Relaxed structures: Fr4TlF5

One point defect at a time was put into Fr4TlF5: F vacancy (5-fold site); Fr-on-Tl antisite. The perfect cell has 40 atoms. Its lattice was held, and the atoms relaxed.

A neutral F vacancy (5-fold site) in Fr4TlF5 (I4), 40-atom cell, spin-polarized, relaxed in HSE06:
{"group": "I4", "cell": {"a": 13.575, "c": 12.464}, "sites": [["F", "2a", 0, 0, 0.5815], ["F", "4b", 0, 0.5, 0.3129], ["F", "8c", 0.0974, 0.3095, 0.5003], ["F", "8c", 0.0976, 0.3084, 0.0008], ["F", "8c", 0.0977, 0.8105, 0.7541], ["F", "8c", 0.1, 0.8037, 0.2477], ["Fr", "8c", 0.0954, 0.8045, 0.5009], ["Fr", "8c", 0.0964, 0.3007, 0.7521], ["Fr", "8c", 0.0973, 0.2996, 0.2506], ["Fr", "8c", 0.1008, 0.7954, 0.0013], ["Tl", "2a", 0, 0, 0.2404], ["Tl", "2a", 0, 0, 0.7667], ["Tl", "4b", 0, 0.5, 0.003]]}

A neutral F vacancy (5-fold site) in Fr4TlF5 (I4), 40-atom cell, spin-polarized, relaxed in PBEsol:
{"group": "I4", "cell": {"a": 13.269, "c": 12.223}, "sites": [["F", "2a", 0, 0, 0.5804], ["F", "4b", 0, 0.5, 0.313], ["F", "8c", 0.0967, 0.8121, 0.7532], ["F", "8c", 0.0967, 0.3111, 0.5], ["F", "8c", 0.0968, 0.31, 0.0003], ["F", "8c", 0.0985, 0.8064, 0.2479], ["Fr", "8c", 0.096, 0.8047, 0.5006], ["Fr", "8c", 0.097, 0.3013, 0.7515], ["Fr", "8c", 0.0979, 0.3004, 0.2505], ["Fr", "8c", 0.1005, 0.7969, 0.0011], ["Tl", "2a", 0, 0, 0.2423], ["Tl", "2a", 0, 0, 0.7693], ["Tl", "4b", 0, 0.5, 0.0068]]}

A neutral F vacancy (5-fold site) in Fr4TlF5 (I4), 40-atom cell, spin-polarized, relaxed in r2SCAN:
{"group": "I4", "cell": {"a": 13.402, "c": 12.344}, "sites": [["F", "2a", 0, 0, 0.5835], ["F", "4b", 0, 0.5, 0.317], ["F", "8c", 0.0958, 0.3117, 0.4992], ["F", "8c", 0.0963, 0.8132, 0.7526], ["F", "8c", 0.0964, 0.3105, 0.9996], ["F", "8c", 0.0989, 0.8057, 0.2476], ["Fr", "8c", 0.0964, 0.8048, 0.5004], ["Fr", "8c", 0.0968, 0.3015, 0.7513], ["Fr", "8c", 0.0979, 0.3005, 0.25], ["Fr", "8c", 0.1011, 0.7967, 0.0007], ["Tl", "2a", 0, 0, 0.2422], ["Tl", "2a", 0, 0, 0.7699], ["Tl", "4b", 0, 0.5, 0.0082]]}

A neutral F vacancy (5-fold site) in Fr4TlF5 (I4), 40-atom cell, spin-polarized, relaxed in r2SCAN+rVV10:
{"group": "I4", "cell": {"a": 13.228, "c": 12.196}, "sites": [["F", "2a", 0, 0, 0.5853], ["F", "4b", 0, 0.5, 0.3204], ["F", "8c", 0.0955, 0.3128, 0.4983], ["F", "8c", 0.0959, 0.3111, 0.9988], ["F", "8c", 0.0959, 0.8142, 0.7514], ["F", "8c", 0.0985, 0.8065, 0.2473], ["Fr", "8c", 0.097, 0.8053, 0.5], ["Fr", "8c", 0.097, 0.3023, 0.7506], ["Fr", "8c", 0.0983, 0.3015, 0.2496], ["Fr", "8c", 0.1012, 0.7981, 0.0001], ["Tl", "2a", 0, 0, 0.2425], ["Tl", "2a", 0, 0, 0.7733], ["Tl", "4b", 0, 0.5, 0.0127]]}

A neutral Fr-on-Tl antisite in Fr4TlF5 (I4), 40-atom cell, relaxed in HSE06:
{"group": "I4", "cell": {"a": 13.575, "c": 12.464}, "sites": [["F", "2a", 0, 0, 0.0285], ["F", "2a", 0, 0, 0.5405], ["F", "4b", 0, 0.5, 0.3143], ["F", "8c", 0.0946, 0.3096, 0.0038], ["F", "8c", 0.0948, 0.3092, 0.5009], ["F", "8c", 0.0979, 0.8106, 0.7519], ["F", "8c", 0.1025, 0.8008, 0.2552], ["Fr", "2a", 0, 0, 0.2633], ["Fr", "8c", 0.097, 0.3012, 0.7527], ["Fr", "8c", 0.0977, 0.304, 0.2535], ["Fr", "8c", 0.0987, 0.8012, 0.001], ["Fr", "8c", 0.1009, 0.7974, 0.5055], ["Tl", "2a", 0, 0, 0.7444], ["Tl", "4b", 0, 0.5, 0.0056]]}

A neutral Fr-on-Tl antisite in Fr4TlF5 (I4), 40-atom cell, relaxed in PBEsol:
{"group": "I4", "cell": {"a": 13.269, "c": 12.223}, "sites": [["F", "2a", 0, 0, 0.0287], ["F", "2a", 0, 0, 0.5408], ["F", "4b", 0, 0.5, 0.3157], ["F", "8c", 0.0934, 0.3109, 0.0032], ["F", "8c", 0.0936, 0.3106, 0.5002], ["F", "8c", 0.0978, 0.8118, 0.7515], ["F", "8c", 0.1027, 0.8008, 0.2545], ["Fr", "2a", 0, 0, 0.2646], ["Fr", "8c", 0.0964, 0.3017, 0.7524], ["Fr", "8c", 0.0978, 0.3047, 0.253], ["Fr", "8c", 0.0996, 0.8014, 0.0006], ["Fr", "8c", 0.1017, 0.7977, 0.5052], ["Tl", "2a", 0, 0, 0.7466], ["Tl", "4b", 0, 0.5, 0.01]]}

A neutral Fr-on-Tl antisite in Fr4TlF5 (I4), 40-atom cell, relaxed in r2SCAN:
{"group": "I4", "cell": {"a": 13.402, "c": 12.344}, "sites": [["F", "2a", 0, 0, 0.0286], ["F", "2a", 0, 0, 0.5433], ["F", "4b", 0, 0.5, 0.3204], ["F", "8c", 0.093, 0.3115, 0.0023], ["F", "8c", 0.0933, 0.3111, 0.4997], ["F", "8c", 0.0976, 0.8121, 0.7506], ["F", "8c", 0.1026, 0.8011, 0.254], ["Fr", "2a", 0, 0, 0.2644], ["Fr", "8c", 0.0965, 0.3019, 0.7522], ["Fr", "8c", 0.0978, 0.3047, 0.2529], ["Fr", "8c", 0.0999, 0.8016, 0.0002], ["Fr", "8c", 0.1019, 0.7981, 0.5047], ["Tl", "2a", 0, 0, 0.7472], ["Tl", "4b", 0, 0.5, 0.0117]]}

A neutral Fr-on-Tl antisite in Fr4TlF5 (I4), 40-atom cell, relaxed in r2SCAN+rVV10:
{"group": "I4", "cell": {"a": 13.228, "c": 12.196}, "sites": [["F", "2a", 0, 0, 0.0294], ["F", "2a", 0, 0, 0.545], ["F", "4b", 0, 0.5, 0.3239], ["F", "8c", 0.0922, 0.3123, 0.0013], ["F", "8c", 0.0923, 0.3118, 0.4991], ["F", "8c", 0.0979, 0.8127, 0.75], ["F", "8c", 0.1028, 0.8012, 0.2526], ["Fr", "2a", 0, 0, 0.2662], ["Fr", "8c", 0.0959, 0.3028, 0.7517], ["Fr", "8c", 0.0979, 0.3055, 0.2522], ["Fr", "8c", 0.101, 0.8019, 0.9997], ["Fr", "8c", 0.1028, 0.799, 0.5039], ["Tl", "2a", 0, 0, 0.7513], ["Tl", "4b", 0, 0.5, 0.0164]]}
